Relaxed structures from a DFT study of a Si vacancy near the interface of pseudomorphic Si0.5Ge0.5 on Si(001)

They can include metastable forms and reference structures, such as a clean host or a free molecule. Learned potentials proposed many of the starting structures, and made any amorphous part.

A periodic cell (Ge60Si179), relaxed in HSE06:
239
Lattice="12.174 0 0 0 12.174 0 0 0 33.1968" pbc="T T T"
Ge 7.907 0.597 0.691
Si 11.589 1.818 0.674
Si 3.043 3.02 0.732
Si 6.671 4.266 0.671
Ge 10.342 5.471 0.667
Ge 1.833 6.669 0.716
Si 5.464 7.968 0.688
Ge 9.115 9.165 0.703
Ge 0.627 10.311 0.7
Si 4.268 11.573 0.726
Ge 0.024 0.022 2.112
Si 3.651 1.207 2.112
Ge 7.246 2.453 2.11
Ge 10.994 3.628 2.099
Si 2.412 4.814 2.111
Ge 6.073 6.111 2.051
Ge 9.785 7.319 2.13
Si 1.228 8.497 2.124
Si 4.894 9.766 2.096
Si 8.477 10.964 2.128
Si 1.863 0.616 3.515
Si 5.44 1.789 3.519
Ge 9.123 3.043 3.523
Si 0.625 4.258 3.519
Ge 4.228 5.474 3.497
Ge 7.896 6.732 3.527
Si 11.637 7.881 3.517
Ge 3.057 9.152 3.507
Si 6.68 10.365 3.511
Ge 10.316 11.56 3.51
Ge 1.221 2.429 4.944
Ge 4.857 3.617 4.943
Si 0.022 6.065 4.883
Si 3.646 7.306 4.896
Si 7.283 8.567 4.896
Ge 10.995 9.703 4.906
Si 2.467 11.007 4.904
Si 6.078 12.172 4.901
Ge 9.721 1.214 4.996
Ge 8.493 4.875 4.967
Si 7.843 0.618 6.331
Ge 10.395 5.478 6.346
Ge 1.843 6.661 6.305
Ge 5.47 7.905 6.289
Ge 9.123 9.092 6.32
Ge 0.647 10.422 6.336
Si 4.264 11.599 6.277
Si 11.575 1.818 6.378
Si 3.032 3.059 6.369
Si 6.679 4.217 6.354
Ge 3.655 1.217 7.745
Si 7.258 2.417 7.718
Si 10.995 3.629 7.729
Si 2.458 4.857 7.747
Ge 6.074 6.05 7.75
Ge 1.205 8.52 7.734
Ge 4.846 9.779 7.702
Ge 8.549 10.988 7.724
Si 0.007 0.042 7.786
Si 9.724 7.281 7.754
Si 5.479 1.874 9.147
Ge 9.13 3.016 9.076
Si 7.921 6.694 9.107
Ge 6.696 10.371 9.15
Si 10.384 11.543 9.14
Si 1.818 0.623 9.163
Ge 0.632 4.243 9.167
Si 4.233 5.455 9.152
Ge 11.535 7.891 9.181
Ge 3.03 9.15 9.187
Ge 9.741 1.179 10.546
Si 4.821 3.655 10.529
Ge 8.522 4.882 10.505
Si 10.922 9.741 10.546
Si 2.387 10.999 10.539
Ge 6.104 0.069 10.573
Si 1.278 2.418 10.576
Si 0.04 6.074 10.585
Ge 3.654 7.267 10.603
Ge 7.306 8.486 10.552
Ge 6.656 4.261 11.923
Si 9.131 9.149 11.929
Ge 4.204 11.61 11.945
Si 7.937 0.622 12.002
Ge 11.613 1.803 11.964
Si 3.059 3.055 11.972
Ge 10.367 5.484 11.959
Si 1.821 6.637 12.005
Si 5.496 7.891 11.98
Ge 0.575 10.362 11.951
Si 7.318 2.464 13.32
Ge 4.887 9.747 13.341
Si 8.578 10.946 13.299
Si 3.648 1.255 13.36
Ge 10.954 3.631 13.415
Si 2.434 4.836 13.398
Ge 6.058 6.088 13.432
Ge 9.69 7.332 13.384
Ge 1.214 8.497 13.377
Si 12.15 12.161 13.397
Ge 6.771 10.398 14.745
Si 10.316 11.574 14.738
Ge 1.828 0.616 14.757
Ge 5.519 1.819 14.753
Si 9.062 3.046 14.757
Si 0.614 4.263 14.783
Si 4.228 5.428 14.824
Si 7.907 6.662 14.828
Ge 11.522 7.971 14.84
Ge 3.089 9.084 14.818
Ge 9.28 1.084 16.131
Si 6.506 0.136 16.155
Ge 1.079 2.415 16.212
Si 4.852 3.61 16.193
Si 8.485 4.821 16.182
Ge 12.164 6.073 16.21
Si 3.676 7.239 16.212
Ge 7.35 8.537 16.207
Si 10.957 9.855 16.205
Ge 2.593 11.005 16.22
Si 11.288 1.775 17.547
Si 4.568 11.63 17.547
Si 3.017 3.003 17.567
Si 6.741 4.015 17.576
Si 10.268 5.516 17.57
Si 1.848 6.695 17.587
Si 5.508 7.831 17.575
Si 9.101 9.402 17.613
Si 0.647 10.409 17.565
Si 12.124 0.035 18.921
Si 3.708 1.193 18.917
Si 10.882 3.661 18.922
Si 2.439 4.846 18.926
Si 6.133 5.949 18.91
Si 9.7 7.432 18.9
Si 1.22 8.548 18.909
Si 4.931 9.72 18.91
Si 7.418 2.052 18.971
Si 8.387 11.349 18.983
Si 1.829 0.612 20.244
Si 5.501 1.793 20.318
Si 9.112 3.004 20.316
Si 0.586 4.242 20.254
Si 4.277 5.451 20.277
Si 7.916 6.696 20.265
Si 11.558 7.929 20.264
Si 3.06 9.154 20.252
Si 6.703 10.372 20.315
Si 10.32 11.605 20.313
Si 1.227 2.432 21.624
Si 8.514 4.87 21.637
Si 12.165 6.083 21.61
Si 3.664 7.309 21.606
Si 7.313 8.517 21.64
Si 10.934 9.741 21.635
Si 2.422 10.962 21.625
Si 9.768 1.232 21.708
Si 4.892 3.646 21.651
Si 6.05 12.154 21.701
Si 7.91 0.603 23.019
Si 11.601 1.833 23.03
Si 3.049 3.041 22.991
Si 6.702 4.27 23.013
Si 10.353 5.47 22.988
Si 1.828 6.696 22.964
Si 5.474 7.919 22.989
Si 9.129 9.119 23.008
Si 0.596 10.351 22.985
Si 4.221 11.56 23.03
Si 2.437 4.877 24.341
Si 1.212 8.516 24.338
Si 3.638 1.224 24.372
Si 7.308 2.437 24.369
Si 10.97 3.661 24.368
Si 6.085 6.097 24.36
Si 9.742 7.292 24.358
Si 4.856 9.73 24.365
Si 8.519 10.948 24.369
Si 0.009 12.167 24.372
Si 1.824 0.611 25.735
Si 5.476 1.828 25.719
Si 9.139 3.043 25.721
Si 0.619 4.274 25.72
Si 4.257 5.48 25.712
Si 7.915 6.693 25.719
Si 11.568 7.91 25.713
Si 3.031 9.121 25.715
Si 6.687 10.341 25.719
Si 10.348 11.561 25.723
Si 9.742 1.216 27.082
Si 1.216 2.445 27.081
Si 4.868 3.654 27.075
Si 8.522 4.866 27.08
Si 0.004 6.093 27.084
Si 3.643 7.3 27.075
Si 7.303 8.518 27.078
Si 10.958 9.735 27.078
Si 2.437 10.953 27.076
Si 6.084 12.172 27.074
Si 7.908 0.607 28.434
Si 11.568 1.83 28.44
Si 3.045 3.048 28.438
Si 6.695 4.255 28.438
Si 10.348 5.478 28.438
Si 1.826 6.7 28.446
Si 5.473 7.904 28.429
Si 9.127 9.131 28.438
Si 0.612 10.351 28.434
Si 4.26 11.562 28.434
Si 0.013 0.004 29.796
Si 3.65 1.216 29.793
Si 7.297 2.426 29.801
Si 10.958 3.652 29.801
Si 2.439 4.873 29.8
Si 6.079 6.08 29.794
Si 9.73 7.302 29.796
Si 1.219 8.532 29.799
Si 4.87 9.731 29.784
Si 8.52 10.96 29.797
Si 11.56 7.919 31.143
Si 6.685 10.347 31.147
Si 10.356 11.574 31.143
Si 1.838 0.605 31.167
Si 5.465 1.826 31.162
Si 9.129 3.036 31.153
Si 0.619 4.253 31.155
Si 4.261 5.479 31.169
Si 7.898 6.695 31.154
Si 3.051 9.134 31.155
Si 9.767 1.221 32.514
Si 1.237 2.433 32.529
Si 4.845 3.645 32.535
Si 8.483 4.853 32.499
Si 0.005 6.091 32.482
Si 3.67 7.319 32.519
Si 7.278 8.523 32.508
Si 10.955 9.747 32.493
Si 2.475 10.958 32.526
Si 6.055 12.163 32.509

A periodic cell (Ge60Si179), relaxed in HSE06:
239
Lattice="12.174 0 0 0 12.174 0 0 0 33.1968" pbc="T T T"
Ge 7.896 0.599 0.683
Si 11.58 1.819 0.665
Si 3.034 3.022 0.723
Si 6.66 4.269 0.662
Ge 10.332 5.474 0.657
Ge 1.823 6.672 0.706
Si 5.454 7.971 0.679
Ge 9.104 9.167 0.694
Ge 0.618 10.313 0.691
Si 4.258 11.575 0.719
Ge 6.062 6.114 2.043
Ge 0.015 0.024 2.104
Si 3.642 1.209 2.104
Ge 7.235 2.457 2.1
Ge 10.985 3.63 2.088
Si 2.403 4.817 2.101
Ge 9.775 7.321 2.12
Si 1.219 8.499 2.114
Si 4.885 9.767 2.088
Si 8.467 10.966 2.12
Si 1.854 0.618 3.506
Si 5.43 1.794 3.511
Ge 9.113 3.049 3.511
Si 0.616 4.26 3.507
Ge 4.217 5.479 3.491
Ge 7.887 6.736 3.519
Si 11.627 7.883 3.505
Ge 3.048 9.153 3.498
Si 6.671 10.369 3.505
Ge 10.306 11.562 3.501
Si 6.068 0.003 4.894
Ge 1.213 2.433 4.934
Ge 4.848 3.623 4.937
Si 0.014 6.068 4.869
Si 3.634 7.309 4.893
Si 7.274 8.57 4.889
Ge 10.982 9.703 4.895
Si 2.458 11.007 4.893
Ge 9.71 1.22 4.982
Ge 8.486 4.88 4.959
Si 7.837 0.623 6.32
Si 6.673 4.223 6.346
Ge 10.39 5.488 6.335
Ge 1.827 6.661 6.3
Ge 5.461 7.91 6.282
Ge 9.113 9.092 6.316
Ge 0.637 10.421 6.32
Si 4.253 11.604 6.268
Si 11.562 1.827 6.362
Si 3.021 3.065 6.362
Ge 3.645 1.222 7.736
Si 7.256 2.422 7.708
Si 10.995 3.642 7.715
Si 2.448 4.859 7.746
Ge 6.07 6.057 7.744
Ge 1.175 8.518 7.727
Ge 4.832 9.784 7.693
Ge 8.54 10.992 7.713
Si 12.171 0.046 7.758
Si 9.713 7.28 7.755
Si 1.794 0.633 9.14
Si 5.477 1.874 9.133
Ge 9.132 3.032 9.059
Si 4.231 5.458 9.143
Si 7.913 6.69 9.112
Ge 6.686 10.376 9.137
Si 10.385 11.546 9.118
Ge 0.621 4.253 9.171
Ge 11.509 7.901 9.197
Ge 3.006 9.148 9.163
Ge 9.772 1.197 10.509
Si 4.824 3.655 10.517
Ge 8.512 4.873 10.516
Ge 7.302 8.496 10.544
Si 2.347 10.997 10.497
Ge 6.097 0.072 10.563
Si 1.265 2.418 10.576
Si 0.026 6.082 10.597
Ge 3.643 7.274 10.585
Si 10.892 9.764 10.559
Si 7.971 0.648 11.942
Si 3.063 3.049 11.948
Ge 6.648 4.234 11.941
Ge 4.162 11.589 11.883
Ge 11.608 1.808 11.985
Ge 10.35 5.495 11.975
Si 1.825 6.64 11.998
Si 5.49 7.888 11.957
Si 9.088 9.2 11.953
Ge 0.56 10.372 11.95
Si 3.655 1.229 13.314
Si 7.323 2.409 13.332
Ge 4.893 9.762 13.302
Si 8.53 11.027 13.325
Ge 10.927 3.639 13.437
Si 2.434 4.823 13.374
Ge 6.045 6.085 13.415
Ge 9.675 7.376 13.373
Ge 1.233 8.508 13.366
Si 12.147 12.157 13.423
Ge 5.599 1.457 14.707
Ge 6.583 10.816 14.72
Ge 1.868 0.586 14.752
Si 9.023 3.085 14.789
Si 0.624 4.254 14.77
Si 4.251 5.319 14.8
Si 7.849 6.808 14.796
Ge 11.538 7.976 14.813
Ge 3.125 9.065 14.804
Si 10.299 11.593 14.767
Si 4.901 3.427 16.144
Ge 9.418 1.16 16.2
Ge 1.141 2.411 16.195
Si 8.449 4.936 16.155
Ge 0.001 6.072 16.187
Si 3.7 7.185 16.186
Ge 7.254 8.765 16.152
Si 11.005 9.849 16.191
Ge 2.742 11.019 16.243
Si 6.653 4.229 17.522
Si 10.288 5.466 17.54
Si 0.723 10.41 17.545
Si 7.419 0.452 17.626
Si 11.398 1.783 17.555
Si 3.051 2.994 17.558
Si 1.861 6.69 17.565
Si 5.475 7.933 17.554
Si 9.167 9.21 17.557
Si 4.745 11.717 17.641
Si 12.158 0.009 18.91
Si 7.237 2.417 18.928
Si 10.903 3.642 18.906
Si 2.449 4.848 18.904
Si 6.08 6.08 18.888
Si 9.723 7.324 18.881
Si 1.233 8.54 18.894
Si 4.904 9.754 18.945
Si 3.696 1.212 18.952
Si 8.464 10.966 18.952
Si 0.593 4.249 20.24
Si 11.561 7.919 20.241
Si 1.822 0.608 20.263
Si 5.453 1.876 20.349
Si 9.096 3.017 20.27
Si 4.258 5.489 20.271
Si 7.908 6.687 20.255
Si 3.038 9.163 20.27
Si 6.704 10.294 20.347
Si 10.327 11.577 20.27
Si 9.729 1.216 21.643
Si 1.212 2.441 21.62
Si 8.506 4.861 21.62
Si 12.167 6.085 21.602
Si 3.647 7.321 21.621
Si 10.937 9.733 21.616
Si 2.415 10.967 21.64
Si 6.078 12.172 21.645
Si 4.853 3.696 21.682
Si 7.306 8.475 21.675
Si 7.905 0.603 23.002
Si 11.562 1.83 22.988
Si 3.018 3.061 23.003
Si 6.695 4.278 23.013
Si 10.342 5.473 22.972
Si 1.814 6.702 22.973
Si 5.462 7.901 23.009
Si 9.135 9.114 23.004
Si 0.584 10.349 22.986
Si 4.246 11.572 22.997
Si 12.159 0.002 24.349
Si 10.95 3.657 24.346
Si 1.202 8.522 24.342
Si 3.637 1.227 24.351
Si 7.299 2.436 24.355
Si 2.413 4.884 24.355
Si 6.077 6.089 24.376
Si 9.742 7.29 24.355
Si 4.857 9.741 24.351
Si 8.515 10.948 24.355
Si 1.813 0.613 25.707
Si 5.467 1.829 25.708
Si 9.126 3.044 25.71
Si 0.593 4.272 25.714
Si 4.244 5.475 25.718
Si 7.911 6.697 25.719
Si 11.56 7.91 25.715
Si 3.028 9.131 25.703
Si 6.684 10.344 25.71
Si 10.337 11.566 25.713
Si 6.075 0 27.064
Si 9.731 1.219 27.073
Si 1.206 2.442 27.067
Si 4.858 3.649 27.073
Si 8.514 4.866 27.075
Si 12.163 6.091 27.082
Si 3.636 7.306 27.067
Si 7.297 8.523 27.073
Si 10.946 9.74 27.071
Si 2.424 10.959 27.061
Si 7.898 0.61 28.426
Si 11.559 1.829 28.43
Si 3.033 3.045 28.429
Si 6.686 4.256 28.432
Si 10.336 5.478 28.436
Si 1.817 6.702 28.436
Si 5.465 7.908 28.421
Si 9.118 9.135 28.433
Si 0.602 10.354 28.424
Si 4.249 11.566 28.421
Si 0.003 0.005 29.788
Si 3.639 1.217 29.785
Si 7.288 2.428 29.794
Si 10.95 3.651 29.793
Si 2.431 4.874 29.79
Si 6.069 6.082 29.785
Si 9.719 7.305 29.79
Si 1.209 8.534 29.788
Si 4.858 9.736 29.773
Si 8.509 10.964 29.791
Si 9.12 3.037 31.145
Si 0.611 4.255 31.146
Si 7.887 6.697 31.147
Si 11.551 7.921 31.134
Si 3.041 9.136 31.145
Si 6.673 10.351 31.138
Si 10.346 11.576 31.136
Si 1.828 0.606 31.159
Si 5.454 1.828 31.154
Si 4.251 5.48 31.16
Si 9.757 1.222 32.507
Si 1.228 2.435 32.521
Si 4.835 3.648 32.526
Si 8.473 4.855 32.491
Si 12.17 6.093 32.473
Si 3.66 7.321 32.509
Si 7.267 8.526 32.499
Si 10.945 9.749 32.485
Si 2.466 10.959 32.517
Si 6.045 12.165 32.502
